Relaxed structures from a DFT study of the Ge vacancy at the perfect screw dislocation in Ge (Fd-3m)

They can include metastable forms and reference structures, such as a clean host or a free molecule. Learned potentials proposed many of the starting structures, and made any amorphous part.

The defect in the dipole's cell (Ge575), relaxed in r2SCAN:
575
Lattice="21.2816 -19.7002 2.0054 20.7081 19.7002 -2.014 0 0 16.0607" pbc="T T T"
Ge 30.186 10.231 -0.981
Ge 27.85 9.461 -0.756
Ge 13.866 6.906 -0.661
Ge 13.869 9.366 -0.732
Ge 16.184 10.215 -0.592
Ge 23.179 10.283 -0.562
Ge 16.178 12.68 -0.569
Ge 25.487 13.587 -0.607
Ge 18.559 6.142 -0.486
Ge 25.546 6.19 -0.538
Ge 20.875 6.982 -0.47
Ge 20.86 9.445 -0.524
Ge 23.166 12.748 -0.52
Ge 18.493 13.517 -0.489
Ge 25.578 3.73 -0.381
Ge 18.463 15.98 -0.363
Ge 23.258 2.892 -0.297
Ge 18.596 3.681 -0.333
Ge 20.771 16.827 -0.332
Ge 20.7 19.285 -0.081
Ge 27.888 -0.383 0.035
Ge 16.449 0.38 -0.026
Ge 40.785 0.407 -0.023
Ge 14.19 -0.473 0.053
Ge 5.831 0.47 0.079
Ge 35.77 3.624 0.179
Ge 25.762 -3.661 0.42
Ge 14.113 -2.939 0.381
Ge 30.114 0.532 0.356
Ge 5.708 2.921 0.369
Ge 28.083 -2.821 0.566
Ge 8.042 3.672 0.625
Ge 11.832 -3.876 0.672
Ge 8.043 6.152 0.73
Ge 11.825 -6.299 0.756
Ge 30.458 -6.964 0.867
Ge 31.398 6.935 0.923
Ge 10.358 9.424 1.005
Ge 31.362 9.405 0.974
Ge 9.474 -7 1.094
Ge 10.359 6.954 1.088
Ge 32.773 -6.157 1.211
Ge 12.694 10.201 1.227
Ge 32.758 -3.672 1.3
Ge 29.036 6.252 1.253
Ge 26.686 10.281 1.298
Ge 26.674 12.752 1.349
Ge 7.063 -2.778 1.436
Ge 12.756 2.8 1.403
Ge 29.044 3.822 1.37
Ge 15.053 6.109 1.396
Ge 17.361 9.407 1.431
Ge 24.357 9.467 1.43
Ge 14.992 13.535 1.403
Ge 35.054 -2.819 1.503
Ge 22.052 6.169 1.547
Ge 17.373 6.945 1.493
Ge 24.37 7.004 1.476
Ge 19.679 10.246 1.479
Ge 19.664 12.708 1.513
Ge 21.979 13.547 1.508
Ge 4.747 -3.641 1.556
Ge 26.74 2.913 1.629
Ge 15.076 3.645 1.554
Ge 21.944 16.007 1.645
Ge 10.755 -0.57 1.678
Ge 34.88 -0.319 1.742
Ge 19.774 2.86 1.711
Ge 22.084 3.705 1.694
Ge 26.652 0.448 1.945
Ge 37.24 0.411 1.918
Ge 17.544 -0.451 2.042
Ge 24.39 -0.4 2.015
Ge 2.277 0.439 1.971
Ge 12.971 0.37 1.968
Ge 19.848 0.402 1.994
Ge 6.973 -0.341 2.108
Ge 37.045 2.864 2.195
Ge 20.007 -16.835 2.257
Ge 22.321 -15.988 2.286
Ge 22.24 -3.699 2.312
Ge 17.595 -2.911 2.286
Ge 22.31 -13.527 2.43
Ge 19.95 -7.003 2.446
Ge 15.286 -3.755 2.389
Ge 24.548 -2.85 2.359
Ge 4.531 3.739 2.379
Ge 17.633 -12.775 2.473
Ge 24.626 -12.689 2.508
Ge 17.634 -10.309 2.532
Ge 24.628 -10.226 2.547
Ge 19.954 -9.467 2.488
Ge 15.298 -6.216 2.531
Ge 22.266 -6.161 2.456
Ge 32.475 3.647 2.51
Ge 15.31 -13.62 2.56
Ge 26.954 -6.923 2.624
Ge 10.622 -2.895 2.62
Ge 12.982 -9.505 2.745
Ge 26.945 -9.383 2.686
Ge 12.984 -7.051 2.749
Ge 29.309 -3.65 2.701
Ge 29.29 -6.125 2.816
Ge 9.203 3.009 2.758
Ge 32.488 6.081 2.913
Ge 9.102 0.599 3.043
Ge 30.096 0.638 2.997
Ge 30.182 10.257 3.039
Ge 33.974 -7.041 3.216
Ge 8.299 -6.138 3.17
Ge 11.551 6.117 3.166
Ge 8.312 -3.66 3.284
Ge 31.619 -2.877 3.341
Ge 11.556 3.644 3.313
Ge 27.86 7.007 3.31
Ge 13.864 9.403 3.286
Ge 27.851 9.471 3.289
Ge 30.216 3.056 3.352
Ge 13.875 6.935 3.36
Ge 16.184 10.233 3.412
Ge 23.176 10.275 3.45
Ge 16.167 12.701 3.425
Ge 25.484 13.574 3.395
Ge 36.241 -3.684 3.514
Ge 18.552 6.134 3.526
Ge 25.536 6.196 3.486
Ge 20.87 6.975 3.541
Ge 20.857 9.437 3.486
Ge 23.164 12.738 3.49
Ge 18.487 13.53 3.52
Ge 3.54 -2.838 3.619
Ge 16.271 2.82 3.622
Ge 25.558 3.735 3.626
Ge 18.454 15.994 3.642
Ge 38.563 -2.882 3.651
Ge 23.249 2.892 3.729
Ge 18.585 3.671 3.679
Ge 20.765 16.834 3.679
Ge 38.495 -0.418 3.874
Ge 27.982 -0.335 3.906
Ge 3.373 -0.392 3.968
Ge 21.01 -0.421 4.033
Ge 16.312 0.371 3.997
Ge 23.295 0.436 4.008
Ge 40.805 0.413 3.951
Ge 33.937 0.451 3.96
Ge 20.679 19.29 3.95
Ge 13.991 -0.489 4.103
Ge 5.633 0.456 4.055
Ge 18.726 -16.024 4.246
Ge 23.505 -16.806 4.263
Ge 18.764 -3.732 4.31
Ge 21.071 -2.879 4.288
Ge 31.758 -0.556 4.306
Ge 21.132 -12.729 4.446
Ge 18.784 -6.193 4.447
Ge 25.746 -3.644 4.433
Ge 14.111 -2.939 4.395
Ge 5.709 2.921 4.38
Ge 35.99 3.642 4.372
Ge 18.809 -13.568 4.454
Ge 25.802 -13.503 4.518
Ge 21.129 -10.265 4.496
Ge 23.45 -9.423 4.539
Ge 16.47 -7.034 4.526
Ge 23.449 -6.958 4.489
Ge 33.636 2.883 4.509
Ge 14.112 -12.805 4.624
Ge 16.464 -9.496 4.558
Ge 25.769 -6.113 4.586
Ge 11.777 -3.69 4.649
Ge 28.06 -2.777 4.553
Ge 28.123 -12.687 4.692
Ge 14.15 -10.348 4.704
Ge 28.126 -10.229 4.709
Ge 7.988 3.858 4.677
Ge 11.779 -6.171 4.758
Ge 8 6.279 4.759
Ge 30.464 -6.984 4.888
Ge 31.344 6.986 4.946
Ge 30.455 -9.446 4.962
Ge 10.363 9.428 5.021
Ge 31.342 9.438 5.01
Ge 9.464 -6.974 5.12
Ge 10.355 6.967 5.096
Ge 32.818 -6.288 5.213
Ge 32.826 -3.866 5.283
Ge 29.037 6.157 5.291
Ge 12.692 10.212 5.271
Ge 26.665 10.31 5.314
Ge 7.072 -2.82 5.417
Ge 29.009 3.676 5.424
Ge 15.055 6.094 5.408
Ge 17.361 9.411 5.439
Ge 24.349 9.47 5.449
Ge 26.657 12.768 5.371
Ge 15.011 13.492 5.438
Ge 12.77 2.761 5.453
Ge 17.374 6.944 5.507
Ge 24.358 7.008 5.495
Ge 19.683 10.247 5.491
Ge 19.668 12.711 5.519
Ge 21.987 13.551 5.519
Ge 4.752 -3.664 5.555
Ge 35.098 -2.907 5.555
Ge 15.089 3.625 5.575
Ge 22.043 6.173 5.565
Ge 9.069 0.55 5.686
Ge 19.765 2.861 5.726
Ge 26.695 2.923 5.664
Ge 22.073 3.713 5.712
Ge 21.953 16.015 5.652
Ge 35.166 -0.437 5.858
Ge 26.83 0.47 5.926
Ge 17.54 -0.455 6.01
Ge 6.853 -0.39 5.971
Ge 24.515 -0.39 6.024
Ge 2.275 0.437 6.032
Ge 19.824 0.404 5.983
Ge 37.43 0.387 5.964
Ge 12.854 0.325 6.133
Ge 19.966 -16.832 6.219
Ge 22.298 -15.995 6.271
Ge 22.248 -3.689 6.332
Ge 17.586 -2.911 6.292
Ge 37.244 2.831 6.294
Ge 22.313 -13.536 6.439
Ge 15.281 -3.76 6.408
Ge 24.559 -2.839 6.384
Ge 4.524 3.737 6.379
Ge 17.634 -12.76 6.489
Ge 24.631 -12.697 6.521
Ge 17.641 -10.299 6.548
Ge 19.959 -9.457 6.506
Ge 19.956 -6.996 6.465
Ge 15.296 -6.219 6.538
Ge 22.272 -6.151 6.474
Ge 15.313 -13.597 6.584
Ge 24.627 -10.236 6.56
Ge 26.948 -6.953 6.631
Ge 9.2 2.875 6.624
Ge 12.97 -9.498 6.732
Ge 26.953 -9.419 6.693
Ge 12.975 -7.038 6.716
Ge 29.271 -3.662 6.679
Ge 32.506 3.638 6.737
Ge 29.272 -6.134 6.821
Ge 10.625 -3.022 6.782
Ge 31.726 -0.607 6.94
Ge 32.514 6.113 6.875
Ge 10.723 -0.611 7.063
Ge 30.17 10.263 7.069
Ge 8.279 -6.13 7.2
Ge 31.624 -3.02 7.213
Ge 11.529 6.109 7.173
Ge 33.973 -7.031 7.282
Ge 8.272 -3.659 7.333
Ge 11.512 3.635 7.296
Ge 27.841 7.032 7.292
Ge 13.871 9.363 7.295
Ge 27.837 9.484 7.284
Ge 30.2 2.896 7.43
Ge 13.868 6.904 7.368
Ge 16.187 10.209 7.433
Ge 25.487 13.587 7.426
Ge 36.276 -3.751 7.549
Ge 18.562 6.146 7.546
Ge 25.53 6.197 7.5
Ge 20.86 9.447 7.507
Ge 23.181 10.283 7.472
Ge 16.184 12.67 7.452
Ge 23.165 12.748 7.511
Ge 18.499 13.511 7.538
Ge 3.561 -2.841 7.623
Ge 20.879 6.984 7.566
Ge 38.579 -2.905 7.684
Ge 16.295 2.83 7.653
Ge 23.236 2.895 7.749
Ge 18.604 3.686 7.705
Ge 25.54 3.739 7.667
Ge 18.473 15.97 7.663
Ge 20.778 16.824 7.695
Ge 33.86 0.339 7.837
Ge 20.714 19.28 7.947
Ge 38.529 -0.451 7.958
Ge 3.511 -0.391 7.987
Ge 20.987 -0.419 8.024
Ge 16.452 0.382 8.006
Ge 23.288 0.435 7.979
Ge 40.81 0.405 7.999
Ge 14.192 -0.471 8.085
Ge 27.861 -0.385 8.05
Ge 5.832 0.467 8.104
Ge 23.491 -16.804 8.266
Ge 18.844 -16.02 8.293
Ge 18.757 -3.725 8.322
Ge 21.063 -2.876 8.3
Ge 30.076 0.56 8.327
Ge 25.755 -3.663 8.448
Ge 14.114 -2.936 8.411
Ge 5.703 2.918 8.389
Ge 36.069 3.622 8.385
Ge 18.827 -13.563 8.463
Ge 25.804 -13.504 8.539
Ge 21.142 -12.722 8.456
Ge 21.138 -10.262 8.509
Ge 16.462 -7.031 8.542
Ge 23.451 -6.961 8.504
Ge 18.777 -6.187 8.462
Ge 14.139 -12.78 8.646
Ge 16.466 -9.493 8.574
Ge 23.455 -9.422 8.552
Ge 25.771 -6.126 8.597
Ge 28.072 -2.818 8.592
Ge 33.756 2.761 8.587
Ge 8.038 3.67 8.649
Ge 14.139 -10.311 8.715
Ge 11.833 -3.875 8.705
Ge 28.118 -12.668 8.756
Ge 28.122 -10.214 8.753
Ge 11.823 -6.295 8.789
Ge 8.041 6.149 8.758
Ge 30.46 -6.974 8.896
Ge 30.459 -9.441 8.977
Ge 31.369 6.955 8.968
Ge 10.356 9.418 9.035
Ge 31.363 9.419 9.017
Ge 9.467 -6.98 9.139
Ge 10.357 6.95 9.117
Ge 32.776 -6.174 9.241
Ge 32.778 -3.698 9.336
Ge 29.011 6.277 9.286
Ge 12.694 10.189 9.257
Ge 26.684 10.286 9.343
Ge 12.755 2.801 9.435
Ge 29.025 3.858 9.398
Ge 15.053 6.11 9.427
Ge 26.672 12.757 9.388
Ge 15.011 13.476 9.449
Ge 7.062 -2.783 9.47
Ge 17.373 6.947 9.525
Ge 24.377 7.007 9.523
Ge 17.361 9.409 9.464
Ge 24.357 9.47 9.47
Ge 19.679 10.246 9.512
Ge 19.664 12.706 9.546
Ge 21.978 13.547 9.541
Ge 4.744 -3.642 9.586
Ge 35.114 -2.951 9.566
Ge 15.075 3.647 9.585
Ge 22.057 6.171 9.588
Ge 10.754 -0.567 9.709
Ge 26.743 2.923 9.667
Ge 21.943 16.007 9.679
Ge 35.002 -0.511 9.839
Ge 19.784 2.864 9.757
Ge 22.099 3.709 9.751
Ge 24.39 -0.395 10.044
Ge 2.287 0.437 9.998
Ge 12.97 0.373 9.999
Ge 19.851 0.406 10.029
Ge 37.313 0.368 9.967
Ge 26.651 0.455 9.973
Ge 17.547 -0.449 10.076
Ge 6.969 -0.344 10.139
Ge 20.043 -16.838 10.259
Ge 22.343 -15.985 10.298
Ge 22.241 -3.697 10.341
Ge 17.596 -2.909 10.317
Ge 37.297 2.822 10.308
Ge 15.287 -3.753 10.42
Ge 24.546 -2.844 10.387
Ge 4.537 3.737 10.405
Ge 22.316 -13.526 10.455
Ge 17.65 -12.768 10.501
Ge 24.63 -12.687 10.535
Ge 19.961 -9.462 10.517
Ge 19.954 -7 10.475
Ge 22.268 -6.157 10.486
Ge 15.33 -13.609 10.597
Ge 17.644 -10.305 10.562
Ge 24.631 -10.225 10.575
Ge 15.299 -6.213 10.562
Ge 26.947 -9.383 10.714
Ge 26.955 -6.924 10.651
Ge 29.314 -3.655 10.719
Ge 10.62 -2.893 10.651
Ge 12.986 -9.503 10.779
Ge 12.986 -7.05 10.781
Ge 29.292 -6.128 10.84
Ge 9.196 3.009 10.787
Ge 32.599 3.616 10.79
Ge 32.563 6.088 10.9
Ge 30.117 0.598 10.964
Ge 9.098 0.599 11.073
Ge 30.201 10.222 11.1
Ge 33.978 -7.058 11.248
Ge 8.3 -6.139 11.219
Ge 11.547 6.116 11.198
Ge 8.311 -3.66 11.325
Ge 30.247 3.002 11.318
Ge 11.55 3.644 11.343
Ge 13.862 9.4 11.32
Ge 27.859 9.468 11.33
Ge 31.627 -2.889 11.359
Ge 13.872 6.933 11.391
Ge 27.886 7.005 11.37
Ge 25.481 13.576 11.431
Ge 25.559 6.194 11.53
Ge 20.855 9.439 11.521
Ge 16.186 10.221 11.455
Ge 23.174 10.277 11.486
Ge 16.173 12.684 11.48
Ge 23.161 12.74 11.525
Ge 36.282 -3.769 11.574
Ge 18.551 6.136 11.559
Ge 20.869 6.977 11.576
Ge 18.49 13.52 11.559
Ge 38.585 -2.913 11.691
Ge 3.539 -2.838 11.653
Ge 16.268 2.821 11.654
Ge 18.582 3.673 11.713
Ge 25.632 3.735 11.702
Ge 18.459 15.981 11.69
Ge 20.766 16.829 11.72
Ge 23.299 2.897 11.785
Ge 38.533 -0.455 11.929
Ge 27.994 -0.339 11.918
Ge 3.372 -0.392 12.003
Ge 16.312 0.372 12.028
Ge 23.311 0.439 12.046
Ge 34.009 0.35 11.951
Ge 40.832 0.4 11.99
Ge 20.681 19.285 11.999
Ge 13.99 -0.488 12.134
Ge 21.022 -0.414 12.067
Ge 5.631 0.455 12.089
Ge 23.515 -16.809 12.287
Ge 18.885 -16.028 12.301
Ge 18.77 -3.727 12.341
Ge 21.078 -2.874 12.32
Ge 31.78 -0.57 12.301
Ge 14.11 -2.938 12.425
Ge 5.704 2.921 12.414
Ge 36.136 3.621 12.364
Ge 18.834 -13.567 12.484
Ge 25.802 -13.504 12.547
Ge 21.147 -12.721 12.474
Ge 21.14 -10.258 12.526
Ge 23.454 -6.953 12.518
Ge 18.79 -6.188 12.477
Ge 25.751 -3.64 12.457
Ge 16.478 -9.491 12.588
Ge 23.458 -9.418 12.568
Ge 16.475 -7.029 12.555
Ge 25.774 -6.11 12.614
Ge 28.067 -2.781 12.571
Ge 14.175 -12.799 12.668
Ge 28.123 -12.69 12.722
Ge 14.166 -10.34 12.734
Ge 28.125 -10.231 12.739
Ge 11.776 -3.689 12.679
Ge 33.87 2.737 12.663
Ge 7.984 3.858 12.709
Ge 11.78 -6.17 12.788
Ge 7.998 6.279 12.791
Ge 30.461 -6.988 12.916
Ge 30.454 -9.45 12.991
Ge 31.39 9.346 13.048
Ge 31.455 6.839 13.051
Ge 10.352 6.968 13.128
Ge 10.361 9.431 13.053
Ge 9.475 -6.994 13.165
Ge 32.816 -6.303 13.239
Ge 32.825 -3.884 13.306
Ge 29.101 6.124 13.329
Ge 12.69 10.213 13.303
Ge 26.669 10.305 13.349
Ge 15.05 6.094 13.44
Ge 26.658 12.764 13.403
Ge 7.069 -2.817 13.452
Ge 12.764 2.761 13.482
Ge 29.251 3.65 13.534
Ge 17.37 6.94 13.541
Ge 24.365 7.006 13.528
Ge 17.36 9.406 13.479
Ge 24.35 9.469 13.479
Ge 19.68 10.245 13.526
Ge 15.003 13.498 13.484
Ge 4.75 -3.661 13.59
Ge 35.11 -2.968 13.577
Ge 15.081 3.624 13.604
Ge 22.047 6.173 13.594
Ge 19.667 12.709 13.558
Ge 21.985 13.551 13.554
Ge 9.067 0.551 13.718
Ge 26.853 2.922 13.729
Ge 22.081 3.712 13.742
Ge 21.953 16.015 13.69
Ge 19.769 2.862 13.754
Ge 35.176 -0.518 13.881
Ge 17.542 -0.454 14.039
Ge 6.851 -0.387 14.007
Ge 19.828 0.404 14.014
Ge 37.421 0.378 13.981
Ge 26.877 0.466 13.965
Ge 24.544 -0.382 14.055
Ge 2.276 0.435 14.072
Ge 12.851 0.325 14.163
Ge 20.043 -16.845 14.286
Ge 22.346 -15.997 14.32
Ge 17.588 -2.911 14.322
Ge 37.268 2.828 14.347
Ge 15.281 -3.759 14.437
Ge 22.259 -3.682 14.361
Ge 24.575 -2.834 14.415
Ge 4.53 3.737 14.425
Ge 22.319 -13.535 14.472
Ge 17.654 -12.76 14.518
Ge 19.967 -9.453 14.535
Ge 19.963 -6.99 14.495
Ge 22.279 -6.147 14.504
Ge 15.346 -13.612 14.636
Ge 24.635 -12.696 14.552
Ge 17.651 -10.296 14.58
Ge 24.628 -10.234 14.59
Ge 15.299 -6.22 14.568
Ge 26.953 -9.421 14.724
Ge 12.975 -7.037 14.743
Ge 26.947 -6.954 14.66
Ge 29.266 -3.665 14.701
Ge 9.198 2.876 14.658
Ge 12.982 -9.5 14.761
Ge 29.268 -6.137 14.849
Ge 10.624 -3.023 14.81
Ge 31.724 -0.629 14.942
Ge 32.621 5.859 14.999
Ge 10.721 -0.612 15.093
Ge 8.28 -6.135 15.229
Ge 31.615 -3.035 15.226
Ge 33.234 3.104 15.216
Ge 11.528 6.11 15.205
Ge 33.968 -7.028 15.316
Ge 11.51 3.636 15.327
Ge 27.869 7.005 15.321
Ge 8.273 -3.661 15.364
Ge 36.259 -3.736 15.604
Ge 30.502 2.868 15.613
Ge 38.567 -2.899 15.72
Ge 3.56 -2.84 15.659
Ge 33.806 0.506 15.671
Ge 16.288 2.828 15.678
Ge 3.511 -0.39 16.026
Ge 38.497 -0.442 15.992
Ge 23.301 0.432 16.006
Ge 20.994 -0.417 16.052
Ge 23.501 -16.805 16.323
Ge 18.864 -16.026 16.329
Ge 21.069 -2.876 16.33
Ge 18.76 -3.722 16.351
Ge 18.827 -13.566 16.501
Ge 21.143 -12.725 16.488
Ge 21.137 -10.262 16.541
Ge 23.452 -6.96 16.535
Ge 18.781 -6.186 16.492
Ge 25.804 -13.502 16.573
Ge 16.471 -9.49 16.603
Ge 23.455 -9.424 16.583
Ge 16.465 -7.027 16.571
Ge 25.772 -6.128 16.628
Ge 14.134 -12.769 16.678
Ge 14.145 -10.302 16.742
Ge 28.118 -12.666 16.789
Ge 28.123 -10.21 16.785
Ge 30.459 -9.435 17.009
